Relaxed crystal structures

FeGa2Sn (P4/nmm), relaxed in r2SCAN:
{"group": "P4/nmm", "origin": 2, "cell": {"a": 3.785, "c": 10.122}, "sites": [["Fe", "2c", 0.25, 0.25, 0.0028], ["Ga", "4f", 0.75, 0.25, 0.1828], ["Sn", "2c", 0.25, 0.25, 0.5985]]}

FeGa2Sn (P42/mnm), relaxed in r2SCAN:
{"group": "P4_2/mnm", "cell": {"a": 6.522, "c": 6.643}, "sites": [["Fe", "4f", 0.342, 0.342, 0], ["Sn", "4c", 0, 0.5, 0], ["Ga", "8j", 0.1458, 0.1458, 0.2579]]}

FeGa2Sn (C2221), relaxed in r2SCAN:
{"group": "C222_1", "cell": {"a": 29.536, "b": 6.268, "c": 6.257}, "sites": [["Fe", "8c", 0.3066, 0.3646, 0.8649], ["Fe", "4a", 0.3936, 0, 0], ["Fe", "4a", 0.1064, 0, 0], ["Ga", "8c", 0.2497, 0.1672, 0.6677], ["Ga", "4a", 0.3086, 0, 0], ["Ga", "4a", 0.1916, 0, 0], ["Ga", "8c", 0.3576, 0.1407, 0.637], ["Ga", "8c", 0.3599, 0.3276, 0.1735], ["Sn", "8c", 0.4492, 0.242, 0.2617], ["Sn", "8c", 0.449, 0.2566, 0.7599]]}

FeGa2Sn (P-421m), relaxed in r2SCAN:
{"group": "P-42_1m", "cell": {"a": 6.299, "c": 35.875}, "sites": [["Fe", "4e", 0.3433, 0.8433, 0.0444], ["Fe", "4e", 0.3452, 0.8452, 0.867], ["Fe", "4e", 0.3628, 0.8628, 0.2237], ["Fe", "4d", 0, 0, 0.2978], ["Fe", "4d", 0, 0, 0.3712], ["Ga", "4d", 0, 0, 0.0445], ["Ga", "4d", 0, 0, 0.1333], ["Ga", "4d", 0, 0, 0.2261], ["Ga", "4e", 0.1539, 0.6539, 0.9977], ["Ga", "4e", 0.1547, 0.6547, 0.0909], ["Ga", "4e", 0.1544, 0.6544, 0.9136], ["Ga", "4e", 0.1559, 0.6559, 0.1761], ["Ga", "4e", 0.1647, 0.6647, 0.8205], ["Ga", "4e", 0.1376, 0.6376, 0.2642], ["Ga", "4e", 0.1709, 0.6709, 0.7313], ["Sn", "4e", 0.3382, 0.8382, 0.3337], ["Sn", "4e", 0.3399, 0.8399, 0.6651], ["Sn", "4e", 0.2274, 0.7274, 0.4156], ["Sn", "4e", 0.2256, 0.7256, 0.5838], ["Sn", "4e", 0.2495, 0.7495, 0.4998]]}

FeGa2Sn (C2/m), relaxed in r2SCAN:
{"group": "C2/m", "cell": {"a": 7.894, "b": 4.41, "c": 95.081, "beta": 89.54}, "sites": [["Fe", "4i", 0.5777, 0, 0.0114], ["Fe", "4i", 0.9203, 0, 0.0114], ["Fe", "4i", 0.0756, 0, 0.0341], ["Fe", "4i", 0.4178, 0, 0.0341], ["Fe", "4i", 0.5731, 0, 0.0568], ["Fe", "4i", 0.9166, 0, 0.0569], ["Fe", "4i", 0.0675, 0, 0.0798], ["Fe", "4i", 0.4143, 0, 0.0795], ["Fe", "4i", 0.5745, 0, 0.1022], ["Fe", "4i", 0.9104, 0, 0.1034], ["Ga", "4i", 0.2492, 0, 0.0114], ["Ga", "4i", 0.7469, 0, 0.0341], ["Ga", "4i", 0.2439, 0, 0.0569], ["Ga", "4i", 0.7428, 0, 0.0795], ["Ga", "4i", 0.2379, 0, 0.1021], ["Ga", "4i", 0.7505, 0, 0.127], ["Ga", "4i", 0.1397, 0, 0.1403], ["Ga", "4i", 0.4321, 0, 0.1254], ["Ga", "4i", 0.7322, 0, 0.1573], ["Ga", "4i", 1.0368, 0, 0.1655], ["Ga", "4i", 0.5256, 0, 0.1811], ["Ga", "4i", 0.2208, 0, 0.1889], ["Ga", "4i", 0.713, 0, 0.205], ["Ga", "4i", 1.0207, 0, 0.2124], ["Ga", "4i", 0.524, 0, 0.2288], ["Ga", "4i", 0.2152, 0, 0.2364], ["Ga", "4i", 0.7039, 0, 0.2531], ["Ga", "4i", 1.0128, 0, 0.2605], ["Ga", "4i", 0.5339, 0, 0.2783], ["Ga", "4i", 0.2175, 0, 0.2835], ["Sn", "4i", 0.1507, 0, 0.3111], ["Sn", "4i", 0.8218, 0, 0.3225], ["Sn", "4i", 0.8314, 0, 0.3522], ["Sn", "4i", 0.5013, 0, 0.3632], ["Sn", "4i", 0.498, 0, 0.3929], ["Sn", "4i", 0.1678, 0, 0.4038], ["Sn", "4i", 0.1649, 0, 0.4336], ["Sn", "4i", 0.8347, 0, 0.4445], ["Sn", "4i", 0.8317, 0, 0.4742], ["Sn", "4i", 0.5015, 0, 0.4851]]}

FeGa2Sn (Pm), relaxed in r2SCAN:
{"group": "Pm", "cell": {"a": 4.452, "b": 4.438, "c": 82.962, "beta": 92.56}, "sites": [["Fe", "1a", 0.508, 0, 0.0159], ["Fe", "1b", -0.0419, 0.5, 0.0161], ["Fe", "1a", 0.0063, 0, 0.0308], ["Fe", "1b", 0.4896, 0.5, 0.0318], ["Fe", "1a", 0.0291, 0, 0.0633], ["Fe", "1b", 0.5235, 0.5, 0.0633], ["Fe", "1a", 0.54, 0, 0.0783], ["Fe", "1b", 0.0379, 0.5, 0.0783], ["Fe", "1a", 0.5662, 0, 0.1102], ["Fe", "1b", 0.0645, 0.5, 0.1102], ["Fe", "1a", 0.0783, 0, 0.1252], ["Fe", "1b", 0.5773, 0.5, 0.1253], ["Fe", "1a", 0.1041, 0, 0.1571], ["Fe", "1b", 0.6044, 0.5, 0.1571], ["Fe", "1a", 0.6167, 0, 0.1721], ["Fe", "1b", 0.1167, 0.5, 0.1721], ["Fe", "1a", 0.6459, 0, 0.2041], ["Fe", "1b", 0.1408, 0.5, 0.2041], ["Fe", "1a", 0.1649, 0, 0.2193], ["Fe", "1b", 0.6472, 0.5, 0.2193], ["Ga", "1a", 0.017, 0, -0.0004], ["Ga", "1b", 0.4319, 0.5, 0.0016], ["Ga", "1a", 0.5183, 0, 0.0473], ["Ga", "1b", 0.0068, 0.5, 0.0473], ["Ga", "1a", 0.053, 0, 0.0942], ["Ga", "1b", 0.5511, 0.5, 0.0943], ["Ga", "1a", 0.5913, 0, 0.1412], ["Ga", "1b", 0.0908, 0.5, 0.1412], ["Ga", "1a", 0.1311, 0, 0.1881], ["Ga", "1b", 0.6289, 0.5, 0.1881], ["Ga", "1a", 0.6877, 0, 0.2349], ["Ga", "1b", 0.1503, 0.5, 0.2349], ["Ga", "1a", 0.6119, 0, 0.2643], ["Ga", "1b", 0.2748, 0.5, 0.2642], ["Ga", "1a", 0.1264, 0, 0.2817], ["Ga", "1b", 0.7894, 0.5, 0.2817], ["Ga", "1a", 0.3157, 0, 0.3103], ["Ga", "1b", 0.6475, 0.5, 0.3103], ["Ga", "1a", 0.8299, 0, 0.3278], ["Ga", "1b", 0.1624, 0.5, 0.3278], ["Ga", "1a", 0.6863, 0, 0.3564], ["Ga", "1b", 0.3543, 0.5, 0.3564], ["Ga", "1a", 0.201, 0, 0.3739], ["Ga", "1b", 0.8684, 0.5, 0.3739], ["Ga", "1a", 0.3921, 0, 0.4025], ["Ga", "1b", 0.7246, 0.5, 0.4025], ["Ga", "1a", 0.9067, 0, 0.42], ["Ga", "1b", 0.2386, 0.5, 0.42], ["Ga", "1a", 0.7635, 0, 0.4486], ["Ga", "1b", 0.4298, 0.5, 0.4485], ["Ga", "1a", 0.2768, 0, 0.466], ["Ga", "1b", 0.9445, 0.5, 0.4662], ["Ga", "1a", 0.4626, 0, 0.4947], ["Ga", "1b", 0.7946, 0.5, 0.4949], ["Ga", "1a", 0.9802, 0, 0.5118], ["Ga", "1b", 0.3093, 0.5, 0.5132], ["Ga", "1a", 0.8106, 0, 0.54], ["Ga", "1b", 0.4765, 0.5, 0.5426], ["Ga", "1a", 0.3004, 0, 0.5605], ["Ga", "1b", 0.9746, 0.5, 0.5612], ["Sn", "1a", 0.7509, 0, 0.5836], ["Sn", "1b", 0.7083, 0.5, 0.6056], ["Sn", "1b", 0.2243, 0.5, 0.6265], ["Sn", "1a", 0.2424, 0, 0.6472], ["Sn", "1a", 0.7592, 0, 0.6677], ["Sn", "1b", 0.776, 0.5, 0.6884], ["Sn", "1b", 0.293, 0.5, 0.709], ["Sn", "1a", 0.3101, 0, 0.7297], ["Sn", "1a", 0.8271, 0, 0.7502], ["Sn", "1b", 0.844, 0.5, 0.7709], ["Sn", "1b", 0.3611, 0.5, 0.7914], ["Sn", "1a", 0.3784, 0, 0.8121], ["Sn", "1a", 0.8955, 0, 0.8327], ["Sn", "1b", 0.9121, 0.5, 0.8533], ["Sn", "1b", 0.4292, 0.5, 0.8739], ["Sn", "1a", 0.4497, 0, 0.8945], ["Sn", "1a", 0.9669, 0, 0.9151], ["Sn", "1b", 0.9696, 0.5, 0.9359], ["Sn", "1b", 0.4863, 0.5, 0.9567], ["Sn", "1a", 0.5555, 0, 0.9781]]}

FeGa2Sn (P-1), relaxed in r2SCAN:
{"group": "P-1", "cell": {"a": 4.667, "b": 4.646, "c": 81.275, "alpha": 88.75, "beta": 91.05, "gamma": 119.89}, "sites": [["Fe", "2i", 0.2523, -0.0038, 0.013], ["Fe", "2i", 0.2571, 0.4907, 0.0398], ["Fe", "2i", 0.7615, 0.4828, 0.0662], ["Fe", "2i", 0.7661, -0.0251, 0.0926], ["Fe", "2i", 0.2708, -0.0328, 0.119], ["Fe", "2i", 0.275, 0.4587, 0.1454], ["Fe", "2i", 0.7786, 0.451, 0.1719], ["Fe", "2i", 0.7828, -0.0555, 0.1982], ["Fe", "2i", 0.2754, -0.07, 0.2255], ["Fe", "2i", 0.2723, 0.5613, 0.2494], ["Ga", "2i", 0.5801, 0.6686, 0.0133], ["Ga", "2i", 0.9245, 0.3236, 0.0133], ["Ga", "2i", 0.5839, 0.163, 0.0396], ["Ga", "2i", 0.9302, 0.8184, 0.0396], ["Ga", "2i", 0.0881, 0.156, 0.066], ["Ga", "2i", 0.4351, 0.8099, 0.066], ["Ga", "2i", 0.0933, 0.6485, 0.0925], ["Ga", "2i", 0.4391, 0.3017, 0.0926], ["Ga", "2i", 0.5971, 0.6401, 0.119], ["Ga", "2i", 0.9447, 0.2944, 0.119], ["Ga", "2i", 0.6022, 0.1325, 0.1454], ["Ga", "2i", 0.9494, 0.7864, 0.1454], ["Ga", "2i", 0.1064, 0.1243, 0.1719], ["Ga", "2i", 0.4527, 0.7786, 0.1718], ["Ga", "2i", 0.1128, 0.6187, 0.1983], ["Ga", "2i", 0.4562, 0.2722, 0.1986], ["Ga", "2i", 0.6137, 0.6129, 0.2251], ["Ga", "2i", 0.9336, 0.2612, 0.2249], ["Ga", "2i", 0.6098, 0.2204, 0.2528], ["Ga", "2i", 0.9423, 0.8874, 0.2537], ["Sn", "2i", 0.2914, 0.7254, 0.2826], ["Sn", "2i", 0.6294, 0.392, 0.296], ["Sn", "2i", 0.6307, 0.3785, 0.3311], ["Sn", "2i", -0.0326, 0.0422, 0.3427], ["Sn", "2i", -0.0256, 0.0338, 0.3778], ["Sn", "2i", 0.3111, 0.6978, 0.3893], ["Sn", "2i", 0.317, 0.6872, 0.4244], ["Sn", "2i", 0.6537, 0.3514, 0.4359], ["Sn", "2i", 0.6601, 0.3411, 0.4709], ["Sn", "2i", -0.0032, 0.0052, 0.4825]]}

FeGa2Sn (Pnma), relaxed in r2SCAN:
{"group": "Pnma", "cell": {"a": 6.646, "b": 7.999, "c": 5.035}, "sites": [["Fe", "4c", 0.86, 0.25, 0.8821], ["Sn", "4c", -0.0018, 0.25, 0.3921], ["Ga", "8d", 0.1741, 0.0395, 0.8901]]}

FeGa2Sn (Cm), relaxed in r2SCAN:
{"group": "Cm", "cell": {"a": 7.837, "b": 4.427, "c": 94.921, "beta": 90.23}, "sites": [["Fe", "2a", 0.578, 0, 0], ["Fe", "2a", 0.9152, 0, -0.0007], ["Fe", "2a", 0.076, 0, 0.0219], ["Fe", "2a", 0.4199, 0, 0.0222], ["Fe", "2a", 0.5776, 0, 0.0452], ["Fe", "2a", 0.9217, 0, 0.0451], ["Fe", "2a", 0.0806, 0, 0.0679], ["Fe", "2a", 0.4209, 0, 0.068], ["Fe", "2a", 0.5815, 0, 0.0907], ["Fe", "2a", 0.9228, 0, 0.0908], ["Fe", "2a", 0.0824, 0, 0.1136], ["Fe", "2a", 0.4245, 0, 0.1136], ["Fe", "2a", 0.5842, 0, 0.1365], ["Fe", "2a", 0.9252, 0, 0.1364], ["Fe", "2a", 0.0851, 0, 0.1593], ["Fe", "2a", 0.4265, 0, 0.1592], ["Fe", "2a", 0.5849, 0, 0.1819], ["Fe", "2a", 0.9319, 0, 0.1822], ["Fe", "2a", 0.0867, 0, 0.2061], ["Fe", "2a", 0.4284, 0, 0.2047], ["Ga", "2a", 0.2482, 0, -0.0014], ["Ga", "2a", 0.7488, 0, 0.0227], ["Ga", "2a", 0.2492, 0, 0.045], ["Ga", "2a", 0.7511, 0, 0.0679], ["Ga", "2a", 0.2521, 0, 0.0908], ["Ga", "2a", 0.7531, 0, 0.1136], ["Ga", "2a", 0.2548, 0, 0.1364], ["Ga", "2a", 0.7565, 0, 0.1593], ["Ga", "2a", 0.256, 0, 0.1822], ["Ga", "2a", 0.7615, 0, 0.2044], ["Ga", "2a", 0.6039, 0, 0.2277], ["Ga", "2a", 0.92, 0, 0.2307], ["Ga", "2a", 0.4054, 0, 0.2499], ["Ga", "2a", 0.0956, 0, 0.2564], ["Ga", "2a", 0.6032, 0, 0.2732], ["Ga", "2a", 0.9128, 0, 0.2808], ["Ga", "2a", 0.415, 0, 0.2971], ["Ga", "2a", 0.1059, 0, 0.3046], ["Ga", "2a", 0.6069, 0, 0.3209], ["Ga", "2a", 0.9168, 0, 0.3285], ["Ga", "2a", 0.4178, 0, 0.3448], ["Ga", "2a", 0.1087, 0, 0.3524], ["Ga", "2a", 0.6098, 0, 0.3685], ["Ga", "2a", 0.9195, 0, 0.3762], ["Ga", "2a", 0.4203, 0, 0.3924], ["Ga", "2a", 0.1111, 0, 0.4], ["Ga", "2a", 0.6125, 0, 0.4162], ["Ga", "2a", 0.9223, 0, 0.4238], ["Ga", "2a", 0.4224, 0, 0.44], ["Ga", "2a", 0.1135, 0, 0.4476], ["Ga", "2a", 0.6142, 0, 0.4638], ["Ga", "2a", 0.9235, 0, 0.4714], ["Ga", "2a", 0.4251, 0, 0.4877], ["Ga", "2a", 0.1163, 0, 0.4953], ["Ga", "2a", 0.6132, 0, 0.5116], ["Ga", "2a", 0.9225, 0, 0.5192], ["Ga", "2a", 0.4322, 0, 0.5358], ["Ga", "2a", 0.1226, 0, 0.5433], ["Ga", "2a", 0.6004, 0, 0.5611], ["Ga", "2a", 0.9182, 0, 0.5665], ["Sn", "2a", -0.0073, 0, 0.594], ["Sn", "2a", 0.6631, 0, 0.6056], ["Sn", "2a", 0.6609, 0, 0.6354], ["Sn", "2a", 0.3309, 0, 0.6464], ["Sn", "2a", 0.3325, 0, 0.6762], ["Sn", "2a", 0.0025, 0, 0.6872], ["Sn", "2a", 0.0036, 0, 0.717], ["Sn", "2a", 0.6737, 0, 0.728], ["Sn", "2a", 0.675, 0, 0.7578], ["Sn", "2a", 0.345, 0, 0.7687], ["Sn", "2a", 0.3465, 0, 0.7985], ["Sn", "2a", 0.0165, 0, 0.8094], ["Sn", "2a", 0.018, 0, 0.8392], ["Sn", "2a", 0.6881, 0, 0.8502], ["Sn", "2a", 0.6897, 0, 0.88], ["Sn", "2a", 0.3597, 0, 0.891], ["Sn", "2a", 0.361, 0, 0.9208], ["Sn", "2a", 0.0311, 0, 0.9319], ["Sn", "2a", 0.0535, 0, 0.9619], ["Sn", "2a", 0.7242, 0, 0.9744]]}

FeGa2Sn (P4/mmm), relaxed in r2SCAN:
{"group": "P4/mmm", "cell": {"a": 2.931, "c": 8.491}, "sites": [["Fe", "1a", 0, 0, 0], ["Ga", "2h", 0.5, 0.5, 0.1774], ["Sn", "1d", 0.5, 0.5, 0.5]]}

FeGa2 (P4/mmm), relaxed in r2SCAN:
{"group": "P4/mmm", "cell": {"a": 2.7, "c": 6.048}, "sites": [["Fe", "1a", 0, 0, 0], ["Ga", "2h", 0.5, 0.5, 0.2944]]}

FeGa2Sn (P4/mmm), relaxed in r2SCAN:
{"group": "P4/mmm", "cell": {"a": 3.879, "c": 99.153}, "sites": [["Fe", "2g", 0, 0, 0.0303], ["Fe", "2h", 0.5, 0.5, 0.0303], ["Fe", "2g", 0, 0, 0.091], ["Fe", "2h", 0.5, 0.5, 0.091], ["Fe", "2g", 0, 0, 0.1516], ["Fe", "2h", 0.5, 0.5, 0.1516], ["Fe", "2g", 0, 0, 0.2123], ["Fe", "2h", 0.5, 0.5, 0.2123], ["Fe", "2g", 0, 0, 0.2727], ["Fe", "2h", 0.5, 0.5, 0.2732], ["Ga", "4i", 0, 0.5, 0.0125], ["Ga", "4i", 0, 0.5, 0.0481], ["Ga", "4i", 0, 0.5, 0.0732], ["Ga", "4i", 0, 0.5, 0.1088], ["Ga", "4i", 0, 0.5, 0.1338], ["Ga", "4i", 0, 0.5, 0.1694], ["Ga", "4i", 0, 0.5, 0.1945], ["Ga", "4i", 0, 0.5, 0.2301], ["Ga", "4i", 0, 0.5, 0.2551], ["Ga", "4i", 0, 0.5, 0.2912], ["Sn", "2g", 0, 0, 0.3142], ["Sn", "2h", 0.5, 0.5, 0.3294], ["Sn", "2h", 0.5, 0.5, 0.3584], ["Sn", "2g", 0, 0, 0.3691], ["Sn", "2g", 0, 0, 0.3979], ["Sn", "2h", 0.5, 0.5, 0.4081], ["Sn", "2h", 0.5, 0.5, 0.4368], ["Sn", "2g", 0, 0, 0.4469], ["Sn", "2g", 0, 0, 0.4756], ["Sn", "2h", 0.5, 0.5, 0.4856]]}

FeGa2Sn (P-4), relaxed in r2SCAN:
{"group": "P-4", "cell": {"a": 6.105, "c": 42.052}, "sites": [["Fe", "2f", 0.5, 0.5, 0.0715], ["Fe", "4h", 0.1002, 0.3, 0.0715], ["Fe", "4h", 0.7003, 0.0995, 0.0715], ["Fe", "2f", 0.5, 0.5, 0.2157], ["Fe", "4h", 0.0991, 0.3093, 0.215], ["Fe", "4h", 0.6937, 0.1037, 0.2141], ["Ga", "2e", 0, 0, 0.0295], ["Ga", "4h", 0.4003, 0.2, 0.0295], ["Ga", "4h", 0.8, 0.3999, 0.0296], ["Ga", "2e", 0, 0, 0.1137], ["Ga", "4h", 0.3998, 0.2, 0.1135], ["Ga", "4h", 0.8, 0.3996, 0.1134], ["Ga", "2e", 0, 0, 0.173], ["Ga", "4h", 0.3967, 0.2016, 0.1727], ["Ga", "4h", 0.7998, 0.3976, 0.1725], ["Ga", "2e", 0, 0, 0.2535], ["Ga", "4h", 0.3843, 0.2015, 0.2569], ["Ga", "4h", 0.7954, 0.3896, 0.2582], ["Sn", "4h", 0.1734, 0.6593, 0.3237], ["Sn", "2g", 0, 0.5, 0.6892], ["Sn", "2e", 0, 0, 0.3628], ["Sn", "2f", 0.5, 0.5, 0.3654], ["Sn", "4h", 0.3328, 0.1605, 0.4035], ["Sn", "4h", 0.164, 0.3349, 0.4609], ["Sn", "1b", 0, 0, 0.5], ["Sn", "1d", 0.5, 0.5, 0.5]]}

FeGa2Sn (P4/nmm), relaxed in r2SCAN:
{"group": "P4/nmm", "origin": 2, "cell": {"a": 3.818, "c": 97.677}, "sites": [["Fe", "2c", 0.25, 0.25, 0.031], ["Fe", "2c", 0.25, 0.25, 0.969], ["Fe", "2c", 0.25, 0.25, 0.0929], ["Fe", "2c", 0.25, 0.25, 0.9071], ["Fe", "2c", 0.25, 0.25, 0.1548], ["Fe", "2c", 0.25, 0.25, 0.8452], ["Fe", "2c", 0.25, 0.25, 0.2167], ["Fe", "2c", 0.25, 0.25, 0.7833], ["Fe", "2c", 0.25, 0.25, 0.2786], ["Fe", "2c", 0.25, 0.25, 0.7211], ["Ga", "4f", 0.75, 0.25, 0.0127], ["Ga", "4f", 0.75, 0.25, 0.0492], ["Ga", "4f", 0.75, 0.25, 0.0746], ["Ga", "4f", 0.75, 0.25, 0.1111], ["Ga", "4f", 0.75, 0.25, 0.1366], ["Ga", "4f", 0.75, 0.25, 0.173], ["Ga", "4f", 0.75, 0.25, 0.1985], ["Ga", "4f", 0.75, 0.25, 0.235], ["Ga", "4f", 0.75, 0.25, 0.2605], ["Ga", "4f", 0.75, 0.25, 0.2975], ["Sn", "2c", 0.25, 0.25, 0.3204], ["Sn", "2c", 0.25, 0.25, 0.6583], ["Sn", "2c", 0.25, 0.25, 0.3596], ["Sn", "2c", 0.25, 0.25, 0.6222], ["Sn", "2c", 0.25, 0.25, 0.3973], ["Sn", "2c", 0.25, 0.25, 0.5838], ["Sn", "2c", 0.25, 0.25, 0.4347], ["Sn", "2c", 0.25, 0.25, 0.547], ["Sn", "2c", 0.25, 0.25, 0.4721], ["Sn", "2c", 0.25, 0.25, 0.5092]]}

FeGa2Sn (P-1), relaxed in r2SCAN:
{"group": "P-1", "cell": {"a": 6.088, "b": 6.065, "c": 43.598, "alpha": 94.22, "beta": 86.95, "gamma": 89.36}, "sites": [["Fe", "2i", 0.4734, 0.5368, 0.0694], ["Fe", "2i", 0.0735, 0.3369, 0.0695], ["Fe", "2i", 0.6731, 0.1373, 0.0694], ["Fe", "2i", 0.873, 0.7365, 0.0694], ["Fe", "2i", 0.273, 0.9374, 0.0694], ["Fe", "2i", 0.4179, 0.6112, 0.2082], ["Fe", "2i", 0.0186, 0.4129, 0.209], ["Fe", "2i", 0.6222, 0.209, 0.2076], ["Fe", "2i", 0.8196, 0.8141, 0.2095], ["Fe", "2i", 0.219, 1.0073, 0.2083], ["Ga", "2i", 0.9889, 0.0153, 0.0286], ["Ga", "2i", 0.389, 0.2154, 0.0286], ["Ga", "2i", 0.7891, 0.415, 0.0286], ["Ga", "2i", 0.1888, 0.6151, 0.0287], ["Ga", "2i", 0.589, 0.8154, 0.0287], ["Ga", "2i", 0.9571, 0.0586, 0.1102], ["Ga", "2i", 0.3573, 0.2589, 0.1104], ["Ga", "2i", 0.7576, 0.4587, 0.1103], ["Ga", "2i", 0.1575, 0.6589, 0.1102], ["Ga", "2i", 0.5575, 0.8587, 0.1102], ["Ga", "2i", 0.936, 0.0898, 0.1675], ["Ga", "2i", 0.3351, 0.2892, 0.1678], ["Ga", "2i", 0.7354, 0.4899, 0.1678], ["Ga", "2i", 0.1337, 0.6888, 0.1675], ["Ga", "2i", 0.5361, 0.8882, 0.1675], ["Ga", "2i", 0.8991, 0.1369, 0.2501], ["Ga", "2i", 0.3074, 0.3232, 0.2492], ["Ga", "2i", 0.6938, 0.5345, 0.2497], ["Ga", "2i", 0.1135, 0.735, 0.2498], ["Ga", "2i", 0.5029, 0.9385, 0.2512], ["Sn", "2i", 0.1205, 0.6854, 0.3094], ["Sn", "2i", 0.8, 0.3478, 0.3069], ["Sn", "2i", 0.9409, 0.0394, 0.348], ["Sn", "2i", 0.4426, 0.5242, 0.3457], ["Sn", "2i", 0.258, 0.2256, 0.3865], ["Sn", "2i", 0.5853, 0.886, 0.3835], ["Sn", "2i", 0.0804, 0.4146, 0.4444], ["Sn", "2i", 0.7454, 0.745, 0.4384], ["Sn", "2i", 0.8668, 0.0944, 0.4792], ["Sn", "2i", 0.4032, 0.633, 0.4796]]}

FeGa2Sn (I-4), relaxed in r2SCAN:
{"group": "I-4", "cell": {"a": 6.103, "c": 83.831}, "sites": [["Fe", "4e", 0, 0, 0.0359], ["Fe", "4e", 0, 0, 0.1075], ["Fe", "8g", 0.0999, 0.2999, 0.4641], ["Fe", "8g", 0.1003, 0.2995, 0.5359], ["Fe", "8g", 0.0999, 0.305, 0.3921], ["Fe", "8g", 0.1032, 0.3016, 0.6077], ["Ga", "4e", 0, 0, 0.3714], ["Ga", "4e", 0, 0, 0.4132], ["Ga", "4e", 0, 0, 0.443], ["Ga", "4e", 0, 0, 0.4852], ["Ga", "8g", 0.1002, 0.2994, 0.0866], ["Ga", "8g", 0.0998, 0.3, 0.0148], ["Ga", "8g", 0.0999, 0.3001, 0.0569], ["Ga", "8g", 0.1, 0.3001, 0.9852], ["Ga", "8g", 0.1, 0.3005, 0.9431], ["Ga", "8g", 0.1022, 0.302, 0.9134], ["Ga", "8g", 0.1056, 0.2986, 0.1296], ["Ga", "8g", 0.1069, 0.3082, 0.8711], ["Sn", "2c", 0, 0.5, 0.25], ["Sn", "2d", 0, 0.5, 0.75], ["Sn", "4e", 0, 0, 0.1541], ["Sn", "4f", 0, 0.5, 0.1802], ["Sn", "4f", 0, 0.5, 0.6833], ["Sn", "8g", 0.1495, 0.8207, 0.6613], ["Sn", "8g", 0.1557, 0.1732, 0.2015], ["Sn", "8g", 0.1638, 0.8345, 0.2696]]}

FeGa2Sn (Pccn), relaxed in r2SCAN:
{"group": "Pccn", "cell": {"a": 8.625, "b": 9.464, "c": 6.683}, "sites": [["Fe", "8e", 0.0637, 0.0702, 0.3248], ["Ga", "4a", 0, 0, 0], ["Ga", "4c", 0.25, 0.25, 0.3791], ["Ga", "8e", 0.1994, 0.017, 0.6469], ["Sn", "8e", 0.0786, 0.7108, 0.8636]]}
